Relaxed point defects in Y2O3 (Pnma)

Each is one defect in a periodic cell, named by the atoms that it adds and removes. Nearby atoms may have rearranged, and its site needn't be the most stable one. Unless it was free, the lattice is the bulk crystal's, which may come from another functional.

Y in place of one O atom (O71Y49, charge -1), loosely relaxed in r2SCAN:
120
Lattice="5.9752 -9.9441 0 5.9752 9.9441 0 0 0 12.9259" pbc="T T T"
Y 4.405 -0.829 0.641
Y 4.405 2.487 0.641
Y 4.399 -4.132 0.665
Y 10.404 -0.831 0.7
Y 10.403 2.488 0.7
Y 4.399 5.79 0.665
O 6.799 -7.471 0.828
O 6.793 -4.154 0.845
O 0.824 -0.817 0.828
O 6.789 -0.826 0.835
O 6.789 2.484 0.835
O 6.793 5.812 0.845
O 3.12 -2.47 1.419
O 9.103 -2.486 1.439
O 3.171 0.829 1.445
O 3.12 4.127 1.419
O 9.103 4.143 1.439
O 9.128 0.829 1.474
Y 1.099 0.829 2.529
Y 7.022 -5.799 2.585
Y 7.002 -2.486 2.566
Y 6.972 0.828 2.572
Y 7.002 4.143 2.566
Y 7.022 7.457 2.585
O 5.184 -7.452 2.834
O 5.172 -4.126 2.838
O 5.171 -0.83 2.841
O 11.159 -0.835 2.834
O 5.17 2.487 2.841
O 5.172 5.784 2.838
O 8.154 -4.135 3.624
O 2.19 -0.832 3.644
O 8.116 -0.823 3.59
O 2.191 2.49 3.644
O 8.116 2.48 3.589
O 8.154 5.793 3.624
Y 9.97 0.829 3.772
Y 4.012 -5.784 3.863
Y 4.026 -2.476 3.897
Y 9.988 -2.503 3.863
Y 4.019 0.828 3.91
Y 4.027 4.133 3.896
O 6.11 -5.794 5.036
O 6.09 0.828 5.039
O 6.109 7.451 5.037
O 6.078 -9.116 5.087
O 6.09 -2.492 5.054
O 6.091 4.148 5.052
O 9.686 -0.875 5.536
O 9.686 2.532 5.535
O 3.779 -4.123 5.614
O 3.779 5.779 5.615
O 3.793 -0.814 5.655
O 3.793 2.472 5.655
Y 7.39 -7.438 5.843
Y 7.381 -4.145 5.818
Y 1.415 -0.85 5.843
Y 7.344 -0.839 5.772
Y 7.344 2.495 5.771
Y 7.381 5.802 5.817
Y 10.311 0.829 6.83
Y 4.492 -5.75 7.062
Y 4.518 -2.471 7.111
Y 4.518 4.127 7.111
Y 4.493 7.407 7.06
Y 4.518 0.829 7.157
O 8.156 -5.76 7.312
O 2.181 -2.527 7.311
O 8.133 -2.452 7.256
O 2.178 0.828 7.335
O 8.115 0.827 7.266
O 8.133 4.109 7.255
O 5.736 -7.423 7.595
O 5.735 9.08 7.596
O 5.844 -4.123 7.778
O 5.851 -0.826 7.847
O 5.852 2.483 7.846
O 5.844 5.78 7.777
Y 6.449 -9.115 8.689
Y 7.906 -4.096 9.002
Y 7.925 -0.838 8.975
Y 7.926 2.495 8.973
Y 7.906 5.753 9.001
O 9.982 0.83 9.234
O 3.753 -5.759 9.29
O 3.85 -2.531 9.331
O 9.728 -2.526 9.291
Y 2.182 -1.022 9.297
Y 2.184 2.678 9.298
O 3.851 4.19 9.332
O 3.897 0.828 9.357
O 6.736 -5.572 10.142
O 6.79 -2.425 10.09
O 6.857 0.829 10.092
O 6.791 4.08 10.09
O 6.737 7.227 10.142
Y 4.948 -4.1 10.398
Y 5.036 -0.812 10.38
Y 5.037 2.47 10.38
Y 4.947 5.758 10.399
Y 4.819 -7.295 10.532
Y 10.794 -0.99 10.532
O 2.888 -4.14 11.619
O 8.862 -4.147 11.619
O 2.935 -0.863 11.555
O 8.804 -0.833 11.602
O 2.934 2.52 11.554
O 8.806 2.49 11.605
O 5.202 -2.498 12.131
O 5.203 0.829 12.106
O 11.071 0.829 12.14
O 5.202 4.156 12.13
O 5.136 -5.789 12.179
Y 1.484 0.828 12.157
O 5.135 7.447 12.178
Y 7.51 -5.811 12.307
Y 1.534 -2.476 12.307
Y 7.533 -2.506 12.307
Y 7.532 0.829 12.316
Y 7.533 4.163 12.307

Y in place of one O atom (O71Y49, charge +2, atomic moments summing to 0.8 μB), loosely relaxed in r2SCAN:
120
Lattice="5.9752 -9.9441 0 5.9752 9.9441 0 0 0 12.9259" pbc="T T T"
Y 4.413 -4.128 0.67
Y 4.405 -0.83 0.655
Y 10.41 -0.834 0.707
Y 4.405 2.487 0.655
Y 10.41 2.495 0.71
Y 4.413 5.788 0.672
O 6.791 -7.457 0.827
O 6.798 -4.134 0.833
O 0.816 -0.829 0.829
O 6.787 -0.826 0.828
O 6.788 2.483 0.827
O 6.801 5.791 0.84
O 3.094 0.828 1.332
O 3.114 -2.477 1.396
O 9.115 -2.486 1.43
O 3.112 4.135 1.396
O 9.119 4.146 1.431
O 9.138 0.83 1.45
Y 7.034 -5.794 2.598
Y 7.023 -2.486 2.562
Y 1.07 0.828 2.582
Y 6.951 0.829 2.568
Y 7.023 4.144 2.563
Y 7.034 7.453 2.6
O 5.182 -7.452 2.839
O 5.183 -4.122 2.837
O 5.159 -0.816 2.839
O 11.156 -0.833 2.838
O 5.158 2.475 2.84
O 5.181 5.778 2.836
O 8.167 -4.133 3.632
O 2.2 -0.822 3.639
O 8.114 -0.809 3.586
O 2.199 2.481 3.64
O 8.117 2.467 3.585
O 8.17 5.79 3.632
Y 9.94 0.829 3.711
Y 4.025 -5.776 3.866
Y 4.038 -2.477 3.897
Y 10 -2.509 3.862
Y 4.024 0.829 3.938
Y 4.036 4.135 3.894
O 6.123 -5.79 5.042
O 6.124 7.448 5.035
O 6.085 -9.113 5.08
O 6.081 -2.503 5.074
O 6.074 0.83 5.053
O 6.083 4.161 5.072
O 9.682 -0.892 5.546
O 9.686 2.548 5.548
O 3.792 -4.122 5.633
O 3.792 5.781 5.632
O 3.78 -0.804 5.683
O 3.777 2.465 5.686
Y 7.391 -7.429 5.83
Y 7.398 -4.149 5.818
Y 1.42 -0.856 5.83
Y 7.328 -0.844 5.756
Y 7.333 2.501 5.754
Y 7.403 5.81 5.818
Y 10.259 0.827 6.73
Y 4.487 -5.739 7.074
Y 4.546 -2.474 7.104
Y 4.566 4.135 7.091
Y 4.493 7.401 7.066
Y 4.534 0.83 7.157
O 8.109 0.826 7.238
O 8.124 -2.465 7.269
O 8.128 4.123 7.268
O 8.18 -5.765 7.358
O 2.201 -2.52 7.352
O 2.111 0.833 7.401
O 5.77 -7.403 7.606
O 5.796 9.052 7.582
O 5.864 2.477 7.842
O 5.829 5.792 7.841
O 5.825 -4.129 7.854
O 5.857 -0.819 7.85
Y 6.281 -9.12 8.606
Y 7.918 2.484 8.947
Y 7.873 -4.048 9.019
Y 7.914 -0.821 8.953
Y 7.878 5.719 9.023
O 9.984 0.825 9.198
O 3.762 -5.782 9.302
O 3.856 -2.478 9.341
O 9.728 -2.518 9.294
Y 2.174 -1.07 9.289
O 3.883 0.846 9.343
Y 2.223 2.757 9.267
O 3.888 4.127 9.333
O 6.774 -5.711 10.123
O 6.787 -2.413 10.097
O 6.86 0.831 10.097
O 6.794 4.062 10.101
O 6.75 7.311 10.143
Y 4.922 -4.093 10.387
Y 5.047 -0.792 10.395
Y 5.062 2.451 10.41
Y 4.933 5.748 10.391
Y 4.779 -7.307 10.564
Y 10.762 -1.009 10.557
O 8.833 -4.141 11.547
O 2.856 -0.854 11.504
O 2.872 2.517 11.518
O 2.868 -4.145 11.56
O 8.83 -0.825 11.611
O 8.837 2.485 11.614
O 5.179 -2.481 12.113
O 5.193 0.826 12.106
O 11.163 0.834 12.094
O 5.184 4.14 12.12
O 5.152 -5.776 12.156
O 5.144 7.429 12.17
Y 7.535 -5.785 12.335
Y 1.552 -2.505 12.338
Y 7.537 -2.493 12.31
Y 1.543 0.83 12.29
Y 7.543 0.826 12.331
Y 7.539 4.155 12.311

Y in place of one O atom (O71Y49, charge +4, atomic moments summing to 0.7 μB), loosely relaxed in r2SCAN:
120
Lattice="5.9752 -9.9441 0 5.9752 9.9441 0 0 0 12.9259" pbc="T T T"
Y 4.374 -0.83 0.634
Y 10.359 -0.822 0.64
Y 4.388 2.502 0.631
Y 10.388 2.52 0.601
Y 4.419 5.79 0.627
Y 4.397 -4.135 0.664
O 6.788 -7.412 0.779
O 6.785 -4.12 0.817
O 6.739 -0.83 0.832
O 6.747 2.509 0.827
O 6.801 5.816 0.827
O 0.786 -0.835 0.85
O 3.078 0.835 1.329
O 9.049 0.867 1.388
O 9.102 4.14 1.414
O 3.113 4.152 1.393
O 3.11 -2.472 1.461
O 9.127 -2.493 1.482
Y 1.139 0.941 2.362
Y 7.065 -5.764 2.545
Y 6.952 -2.465 2.529
Y 6.8 0.823 2.518
Y 7.047 4.152 2.541
Y 7.103 7.404 2.54
O 5.178 -7.535 2.836
O 5.197 -4.158 2.842
O 5.089 -0.814 2.848
O 5.115 2.431 2.838
O 5.187 5.78 2.826
O 11.066 -0.751 2.871
O 8.148 -4.138 3.61
O 8.028 -0.785 3.565
Y 9.602 0.977 3.568
O 2.182 2.484 3.648
O 8.043 2.49 3.607
Y 9.833 -2.655 3.718
O 8.21 5.782 3.653
O 1.995 -0.683 3.835
Y 4.099 -5.796 3.92
Y 4.077 4.088 3.919
Y 4.11 -2.551 3.951
Y 3.997 0.834 3.974
Y 5.74 9.416 4.86
O 6.15 -2.529 5.025
O 6.22 7.429 5.031
O 6.128 -5.84 5.083
O 6.078 0.849 5.096
O 6.105 4.145 5.094
O 9.724 -0.765 5.496
O 9.818 2.38 5.562
O 3.802 5.821 5.613
O 3.85 -4.155 5.664
O 4.01 -0.889 5.701
O 3.816 2.477 5.666
Y 7.422 -4.163 5.82
Y 7.349 -0.833 5.766
Y 7.385 2.481 5.824
Y 7.446 5.734 5.849
Y 7.479 -7.417 5.875
Y 1.962 -0.93 6.174
Y 4.566 -5.81 7.117
Y 4.55 4.147 7.124
Y 4.504 7.414 7.116
Y 4.679 -2.538 7.223
Y 4.662 0.851 7.197
Y 10.367 0.906 7.241
O 8.163 -5.819 7.289
O 8.149 -2.472 7.251
O 8.099 0.82 7.29
O 8.178 4.095 7.269
O 5.852 9.195 7.266
O 2.293 -2.596 7.393
O 2.301 0.831 7.35
O 5.832 -7.492 7.843
O 5.842 5.826 7.84
O 5.892 -4.199 7.868
O 5.88 -0.839 7.903
O 5.851 2.526 7.897
Y 7.898 -0.838 9.005
Y 7.885 -4.156 9.06
Y 1.932 2.49 9.066
Y 7.864 2.497 9.064
Y 7.907 5.783 9.087
O 3.77 -5.791 9.302
O 9.775 -2.417 9.277
Y 2.064 -0.83 9.273
O 9.73 0.812 9.343
O 3.765 4.169 9.302
O 3.838 -2.457 9.36
O 3.823 0.816 9.36
O 6.741 -5.813 10.095
O 6.772 -2.478 10.111
O 0.755 0.781 10.061
O 6.775 0.815 10.115
O 6.738 4.152 10.102
O 6.732 7.51 10.076
Y 4.892 -7.426 10.37
Y 4.898 -4.135 10.411
Y 5 -0.811 10.404
Y 4.897 2.505 10.387
Y 4.893 5.811 10.357
Y 10.84 -0.822 10.471
O 2.795 -4.126 11.501
O 8.813 -4.117 11.505
O 2.796 -0.829 11.499
O 2.801 2.493 11.478
O 8.819 2.5 11.545
O 8.852 -0.824 11.647
O 5.133 -5.768 12.113
O 5.125 -2.48 12.13
O 5.137 0.836 12.127
O 11.134 0.844 12.128
O 5.131 4.157 12.108
O 5.143 7.462 12.127
Y 1.537 0.849 12.229
Y 7.527 -5.772 12.26
Y 1.511 -2.49 12.281
Y 7.512 -2.484 12.279
Y 7.522 0.847 12.298
Y 7.514 4.15 12.275
